Relaxed structures: CdSe/ZnTe on InP(110)

Each layer is strained to the substrate's lattice, and an alloy is one quasirandom cell.

A superlattice of the two layers (Cd8Se8Te8Zn8), relaxed in r2SCAN:
32
Lattice="4.1613 0 0 0 5.885 0 0 0 35.7313" pbc="T T T"
Se 2.08 4.255 1.078
Cd 0 5.842 1.15
Cd 2.08 2.894 3.344
Se 0 1.307 3.402
Se 2.081 4.241 5.612
Cd 0 5.832 5.655
Se 0 1.304 7.905
Cd 2.081 2.895 7.875
Se 2.081 4.247 10.135
Cd 0 5.838 10.165
Se 0 1.299 12.428
Cd 2.081 2.89 12.385
Se 2.081 4.25 14.639
Cd 0 5.837 14.697
Cd 2.081 2.899 16.891
Se 0 1.311 16.964
Zn 0 0.14 19.105
Te 2.081 4.488 19.182
Te 0 1.542 21.332
Zn 2.081 3.083 21.382
Zn 0 0.142 23.55
Te 2.081 4.488 23.582
Te 0 1.542 25.769
Zn 2.081 3.082 25.791
Zn 0 0.14 27.98
Te 2.081 4.485 28.002
Te 0 1.546 30.189
Zn 2.08 3.085 30.221
Zn 0 0.141 32.39
Te 2.08 4.485 32.441
Te 0 1.546 34.59
Zn 2.08 3.084 34.669
